Relaxed structures: amorphous Si20Ge15Te65

A learned potential made each cell by melting and quenching, and set its density. DFT then relaxed only the atoms.

A cell of the glass (12 Ge, 16 Si and 52 Te atoms), relaxed in r2SCAN-D3:
80
Lattice="14.1711 0 0 0 14.1711 0 0 0 14.1711" pbc="T T T"
Si 0.337 9.524 0.14
Te 12.01 9.735 0.206
Te 3.396 4.933 0.285
Te 9.369 13.076 0.285
Te 6.313 7.924 0.463
Ge 12.05 12.314 1.072
Si 2.749 11.264 1.548
Ge 5.259 5.93 1.784
Te 8.636 8.701 1.82
Te 6.188 0.893 2.124
Te 13.345 1.252 2.117
Te 5.175 10.918 2.225
Te 2.466 13.653 2.325
Te 7.349 4.506 2.369
Te 1.367 9.342 2.443
Te 0.536 5.574 2.706
Te 10.76 5.463 3.186
Si 4.782 13.235 3.162
Te 9.829 1.537 3.341
Te 10.911 11.562 3.443
Ge 0.311 3.112 3.541
Te 4.356 6.794 4.063
Te 2.84 2.71 4.2
Si 7.419 1.364 4.26
Si 2.448 5.227 4.336
Ge 12.2 0.801 4.443
Te 8.308 8.599 4.577
Ge 10.28 3.661 5.035
Te 6.855 3.763 5.003
Si 10.295 7.08 5.058
Ge 12.452 12.619 5.202
Te 12.569 8.229 5.313
Te 0.882 12.464 5.415
Te 4.682 13.517 5.666
Te 13.014 2.957 5.761
Te 7.424 13.602 5.842
Te 1.521 5.497 6.642
Te 2.89 9.631 6.972
Te 9.816 5.889 7.266
Te 11.463 12.311 7.577
Ge 2.886 3.233 7.677
Te 5.691 6.841 7.652
Si 1.113 11.332 7.671
Si 12.405 8.508 7.779
Te 6.506 11.08 8.413
Te 9.975 8.364 8.495
Si 13.146 10.608 8.457
Te 0.765 1.778 8.609
Te 6.938 2.924 8.564
Ge 3.136 7.26 8.755
Si 4.149 10.649 8.995
Te 5.032 1.015 9.119
Te 13.757 6.816 9.116
Si 5.805 5.081 9.422
Te 2.505 12.542 9.434
Ge 6.821 8.759 9.949
Te 10.989 2.929 9.981
Te 3.383 4.59 10.118
Te 9.223 13.296 10.161
Te 4.24 8.979 10.885
Te 12.682 10.396 10.964
Si 10.882 0.74 11.22
Ge 0.79 1.739 11.179
Si 13.04 7.86 11.297
Te 6.766 5.957 11.591
Si 5.277 0.727 11.66
Te 13.177 13.989 11.817
Si 11.775 4.15 12.077
Te 11.004 6.56 12.165
Te 8.404 9.714 12.26
Si 8.251 12.163 12.262
Te 0.129 3.992 12.393
Ge 4.921 4.118 12.457
Te 5.739 12.563 12.488
Te 7.072 2.319 12.575
Te 2.971 1.148 12.741
Te 0.784 7.457 12.925
Ge 9.488 1.205 13.108
Te 1.738 11.429 13.403
Te 10.445 3.415 14.111

A cell of the glass (12 Ge, 16 Si and 52 Te atoms), relaxed in r2SCAN-D3:
80
Lattice="14.1711 0 0 0 14.1711 0 0 0 14.1711" pbc="T T T"
Te 11.974 5.954 0.088
Te 5.711 13.464 0.104
Ge 12.154 1.537 0.177
Te 0.71 9.671 0.44
Si 3.243 13.883 0.552
Te 2.469 2.147 0.679
Ge 9.672 4.354 0.779
Te 7.224 5.349 0.816
Te 9.841 12.862 0.814
Te 3.007 6.306 1.092
Te 9.562 8.648 1.336
Si 0.063 11.959 1.279
Te 5.66 9.462 2.115
Ge 0.655 7.258 2.225
Si 10.355 10.87 2.277
Si 11.581 1.729 2.521
Te 2.483 12.476 2.574
Te 5.979 3.8 2.73
Si 4.234 7.535 2.833
Te 9.687 0.178 3.149
Ge 1.297 2.497 3.075
Te 12.755 10.971 3.1
Te 10.618 3.985 3.169
Si 7.88 8.884 3.212
Te 13.533 0.939 3.929
Te 0.181 4.828 3.882
Te 5.964 13.35 4.05
Ge 5.527 5.949 4.12
Te 2.214 8.414 4.27
Te 8.978 10.842 4.412
Te 12.101 7.341 4.478
Si 3.545 13.892 4.526
Te 3.197 2.169 4.827
Te 7.853 6.919 4.754
Si 1.818 6.135 5.395
Te 4.063 5.396 6.227
Si 13.096 8.089 6.549
Ge 5.669 12.48 6.504
Te 10.207 4.425 6.681
Te 14.115 10.411 6.715
Te 3.087 12.768 6.736
Te 6.167 2.608 7.033
Te 9.361 0.435 7.246
Te 6.579 10.248 7.254
Te 11.854 11.773 7.429
Te 0.511 6.392 7.545
Ge 6.79 0.164 7.738
Si 8.609 2.79 7.784
Te 11.078 8.124 8.201
Te 7.102 6.991 8.442
Si 10.701 5.639 8.828
Te 3.209 8.287 9.008
Te 2.478 4.012 9.52
Ge 7.879 11.121 9.665
Si 12.582 12.164 9.856
Si 8.687 5.751 9.98
Ge 5.247 4.044 10.1
Te 13.75 0.121 10.153
Te 12.465 4.444 10.158
Ge 5.502 8.136 10.206
Te 8.508 3.241 10.253
Te 7.186 13.863 10.36
Si 2.697 6.277 10.484
Ge 11.964 8.646 10.73
Te 13.983 10.19 10.663
Te 3.041 13.727 10.82
Te 10.611 12.435 11.364
Te 6.141 10.232 11.562
Ge 12.725 6.477 11.72
Te 9.79 9.684 11.732
Si 5.215 0.264 11.924
Te 4.865 6.246 11.915
Te 8.788 6.739 12.215
Te 1.058 6.857 12.317
Te 5.283 2.677 12.483
Si 2.228 12.715 12.96
Te 2.983 10.296 13.099
Te 13.947 13.278 13.213
Te 9.828 2.281 13.464
Te 13.672 3.727 14.149

A cell of the glass (12 Ge, 16 Si and 52 Te atoms), relaxed in r2SCAN-D3:
80
Lattice="14.1711 0 0 0 14.1711 0 0 0 14.1711" pbc="T T T"
Te 13.37 3.901 0.097
Te 10.613 0.218 0.365
Te 0.327 0.037 1.881
Te 7.456 0.92 1.914
Si 0.862 7.831 1.859
Te 9.367 9.268 1.93
Te 4.034 2.853 2.135
Te 0.44 10.323 2.148
Te 12.775 6.762 2.346
Ge 7.747 11.479 2.374
Te 5.924 8.175 2.647
Te 4.219 12.952 2.82
Te 7.97 4.673 2.967
Si 6.292 2.786 3.117
Te 2.264 6.242 3.181
Te 10.933 2.424 3.48
Te 10.033 12.278 3.582
Si 13.069 1.134 3.706
Ge 9.185 0.51 3.803
Ge 3.5 1.054 4.153
Si 3.969 7.738 4.182
Si 7.006 6.574 4.36
Te 0.464 2.967 4.487
Si 12.71 7.313 4.816
Si 4.386 11.514 4.848
Te 6.813 10.665 5.103
Te 2.692 9.672 5.157
Te 10.789 5.73 5.438
Te 12.316 9.689 5.51
Te 12.609 13.626 5.547
Te 5.844 2.186 5.554
Ge 7.884 0.531 5.941
Te 5.035 6.224 5.903
Te 8.794 7.511 5.914
Te 1.136 13.396 5.991
Te 0.363 6.662 6.473
Si 0.917 1.673 6.611
Si 6.824 12.64 6.733
Te 4.301 12.883 6.997
Si 13.34 8.63 7.599
Te 9.386 1.406 7.853
Te 2.771 2.732 7.93
Te 13.177 1.845 8.227
Te 0.739 10.387 8.579
Te 7.743 11.791 8.878
Te 7.157 4.964 8.986
Ge 11.976 5.383 9.041
Te 11.572 8.031 9.243
Te 2.594 8.545 9.448
Si 0.806 3.046 9.535
Ge 8.901 13.909 9.81
Te 4.606 4.984 9.966
Te 0.258 5.395 10.176
Te 3.841 12.379 10.589
Te 11.065 12.706 10.786
Te 6.12 8.608 11.038
Te 11.377 2.123 11.123
Ge 8.3 4.148 11.193
Ge 10.788 4.703 11.278
Ge 3.812 9.897 11.292
Te 1.444 1.693 11.589
Te 7.927 1.368 11.876
Te 5.057 1.608 11.923
Si 5.227 6.389 11.942
Te 9.775 8.633 12.268
Te 13.794 8.228 12.543
Si 13.351 1.922 12.703
Te 13.859 12.144 12.655
Te 4.1 13.516 13.137
Te 7.087 5.261 13.246
Ge 10.06 12.253 13.178
Te 7.505 11.967 13.29
Te 3.164 5.892 13.355
Ge 7.523 9.139 13.647
Si 1.759 7.929 13.841
Te 3.196 10.007 13.847
Te 10.815 4.88 13.916
Si 13.036 14.154 14.006
Ge 10.848 10.097 14.1
Si 13.279 10.145 14.128

A cell of the glass (12 Ge, 16 Si and 52 Te atoms), relaxed in r2SCAN-D3:
80
Lattice="14.1711 0 0 0 14.1711 0 0 0 14.1711" pbc="T T T"
Te 12.104 1.401 0.648
Te 1.413 13.252 0.633
Te 0.736 8.893 0.955
Te 9.921 5.61 1.275
Te 3.135 11.109 1.338
Te 8.031 11.5 1.656
Si 2.468 7.294 1.772
Si 6.521 13.481 1.874
Ge 13.105 3.384 2.11
Ge 12.439 5.887 2.12
Te 1.515 2.808 2.248
Te 4.664 8.25 2.375
Te 11.201 8.985 2.484
Si 1.111 0.385 2.753
Ge 4.68 12.391 3.005
Te 11.446 12.945 3.004
Te 7.388 1.3 3.171
Te 4.938 4.233 3.697
Ge 9.057 4.809 3.671
Te 1.344 6.251 3.821
Si 13.258 0.167 4.131
Si 11.783 10.755 4.238
Te 3.126 14.104 4.325
Te 7.613 7.076 4.354
Ge 5.184 1.778 4.526
Te 12.483 2.51 4.542
Si 9.857 8.084 4.454
Ge 3.349 9.111 4.65
Te 5.554 10.808 4.88
Si 3.285 5.378 5.281
Te 11.13 5.994 5.293
Te 14.065 10.842 5.416
Te 9.972 10.115 5.933
Te 9.602 0.572 6.066
Ge 7.195 12.966 6.124
Si 13.368 13.155 6.172
Te 4.212 7.295 6.547
Te 2.088 3.525 6.601
Te 7.376 3.908 6.822
Te 5.51 0.906 6.953
Ge 9.333 5.658 7.238
Te 11.181 13.021 7.532
Te 0.777 0.277 7.64
Si 8.88 2.208 7.91
Te 6.932 9.17 7.874
Te 3.243 11.052 8.24
Te 10.754 3.813 8.62
Te 7.503 11.823 8.595
Ge 8.865 7.61 8.782
Si 2.707 3.194 9.106
Si 2.103 13.075 9.256
Te 10.868 9.149 9.454
Te 7.702 0.918 9.794
Te 0.478 3.888 10.012
Te 3.529 0.911 10.077
Te 4.439 4.836 10.087
Te 0.942 7.774 10.082
Si 2.364 9.871 10.328
Te 7.944 6.111 10.696
Te 11.746 1.075 10.757
Ge 9.4 3.917 11.04
Te 1.028 11.861 11.214
Ge 2.938 6.705 11.394
Si 9.432 0.518 11.649
Te 4.317 8.892 11.657
Te 11.658 4.874 12.199
Te 10.783 8.652 12.182
Te 10.207 12.374 12.2
Te 6.112 12.548 12.233
Te 0.823 2.58 12.443
Ge 6.057 3.51 12.367
Si 12.508 2.578 12.65
Te 8.135 8.973 12.777
Si 8.137 11.441 13.287
Te 8.429 1.675 13.71
Te 4.418 1.891 13.829
Si 6.26 0.25 13.901
Te 5.57 5.726 13.916
Te 2.791 5.531 13.953
Te 13.662 6.647 13.979

A cell of the glass (12 Ge, 16 Si and 52 Te atoms), relaxed in r2SCAN-D3:
80
Lattice="14.1711 0 0 0 14.1711 0 0 0 14.1711" pbc="T T T"
Te 10.958 9.716 0.251
Si 10.291 12.146 0.638
Te 4.032 1.667 0.708
Te 7.795 11.913 0.985
Te 5.754 6.008 1.3
Si 7.479 4.215 1.461
Te 14.16 10.437 1.773
Si 9.658 4.932 1.89
Si 1.419 8.372 1.909
Te 14.034 6.403 2.004
Ge 6.172 0.838 2.148
Ge 13.486 0.168 2.232
Te 13.436 2.82 2.496
Te 2.482 2.763 2.729
Te 11.109 13.258 2.745
Te 9.698 7.29 2.952
Te 4.935 9.722 2.955
Te 10.573 2.967 3.12
Te 6.643 3.108 3.525
Si 2.879 8.544 3.819
Te 0.947 13.163 3.904
Te 12.574 9.743 3.998
Ge 12.434 7.03 4.089
Te 5.021 13.778 4.198
Te 8.27 11.077 4.494
Ge 2.747 0.845 4.57
Te 3.238 6.331 5.058
Si 6.202 9.768 5.166
Si 9.161 7.088 5.44
Te 6.704 7.333 5.824
Te 1.941 9.926 5.753
Te 8.635 0.798 6.244
Te 12.94 1.983 6.293
Te 9.73 4.809 6.349
Te 10.605 8.971 6.477
Si 8.81 12.453 6.585
Te 11.327 12.343 6.829
Te 13.898 6.24 6.94
Ge 1.958 7.597 6.947
Te 5.047 10.95 7.106
Si 11.006 0.659 7.236
Ge 3.121 1.048 7.212
Te 2.814 3.67 7.772
Te 0.649 14.156 8.046
Ge 12.408 7.984 8.149
Te 7.442 11.474 8.489
Te 13.902 10.05 8.729
Si 9.125 5.252 8.78
Ge 13.661 2.327 8.963
Te 8.158 7.591 9.191
Te 3.033 7.644 9.339
Te 7.715 3.282 9.484
Te 11.291 1.116 9.657
Te 2.172 12.402 9.819
Te 5.215 1.025 9.918
Te 11.262 4.719 10.028
Ge 3.725 3.167 10.183
Si 11.738 7.157 10.319
Si 1.026 8.745 10.465
Te 11.417 11.609 11.001
Si 9.679 7.897 11.192
Ge 3.31 14.167 11.387
Te 4.779 5.101 11.646
Te 1.818 2.106 11.697
Te 8.334 13.832 11.706
Ge 7.304 4.408 11.821
Te 13.737 7.2 11.834
Te 5.284 10.875 11.885
Si 9.795 10.054 12.176
Te 1.82 10.37 12.271
Si 8.756 6.274 12.64
Ge 7.73 11.436 12.565
Si 10.567 13.284 12.721
Te 11.908 1.191 13.179
Te 4.216 13.009 13.568
Te 7.707 2.572 13.687
Te 10.792 5.372 13.867
Te 7.185 7.79 13.89
Te 14.058 13.817 13.895
Te 2.882 8.32 13.999

A cell of the glass (12 Ge, 16 Si and 52 Te atoms), relaxed in r2SCAN-D3:
80
Lattice="14.1711 0 0 0 14.1711 0 0 0 14.1711" pbc="T T T"
Te 6.346 5.69 0.081
Te 10.809 6.761 0.31
Te 12.154 11.099 0.312
Te 0.466 0.759 0.631
Te 7.061 0.595 0.84
Ge 9.714 0.487 0.861
Te 5.056 9.264 0.869
Te 3.759 2.807 0.976
Te 10.633 2.507 2.112
Si 5.989 7.238 2.056
Si 1.727 2.18 2.311
Te 13.968 7.88 2.318
Ge 13.624 10.455 2.345
Te 9.687 12.573 2.475
Te 1.623 11.9 2.662
Te 0.686 4.326 3.144
Te 8.064 8.023 3.235
Te 7.029 3.954 3.267
Te 3.982 6.519 3.431
Ge 8.504 1.746 3.65
Te 11.621 13.455 4.221
Si 12.45 7.44 4.318
Ge 8.522 5.7 4.41
Te 2.22 1.067 4.54
Ge 12.67 11.131 4.475
Te 11.136 5.251 4.613
Te 2.26 10.5 4.951
Te 10.927 9.282 5.101
Te 5.986 11.193 5.074
Si 1.609 3.395 5.302
Si 4.777 6.247 5.797
Te 0.327 7.15 5.913
Te 8.508 11.999 5.888
Te 9.703 2.321 5.985
Si 0.124 11.044 6.256
Ge 7.153 5.972 6.464
Te 5.776 0.666 6.768
Te 3.322 4.45 6.887
Te 13.937 2.979 6.955
Si 5.914 9.702 7.121
Te 3.934 8.177 7.256
Te 8.015 8.29 7.384
Te 0.266 13.293 7.432
Si 7.763 2.046 7.537
Ge 13.28 9.134 7.532
Ge 13.635 5.444 7.761
Si 7.271 13.068 7.827
Te 11.226 6.205 8.408
Te 7.177 4.336 8.515
Si 6.204 11.236 8.894
Te 8.572 0.416 9.339
Te 1.021 9.235 9.443
Te 11.381 10.971 9.564
Te 12.445 1.353 9.736
Ge 13.142 12.962 9.72
Te 4.17 12.309 9.919
Te 0.557 5.811 10.119
Si 12.423 6.871 10.551
Te 8.96 8.349 10.797
Si 6.953 9.945 10.752
Te 4.957 8.355 10.942
Ge 12.977 9.295 10.854
Te 2.478 1.979 11.299
Te 3.895 4.297 11.427
Te 9.644 3.764 11.545
Te 0.653 12.566 11.669
Si 11.534 2.163 11.962
Ge 5.479 13.148 12.039
Ge 11.434 5.511 12.332
Te 6.446 1.404 12.483
Te 7.524 11.59 12.559
Si 13.888 10.437 12.77
Te 10.821 14.098 12.769
Te 2.486 6.451 13.019
Te 13.147 3.729 13.212
Si 4.824 7.476 13.276
Te 8.979 8.644 13.618
Si 2.742 1.054 13.663
Te 1.661 9.31 13.826
Te 3.666 12.874 13.89
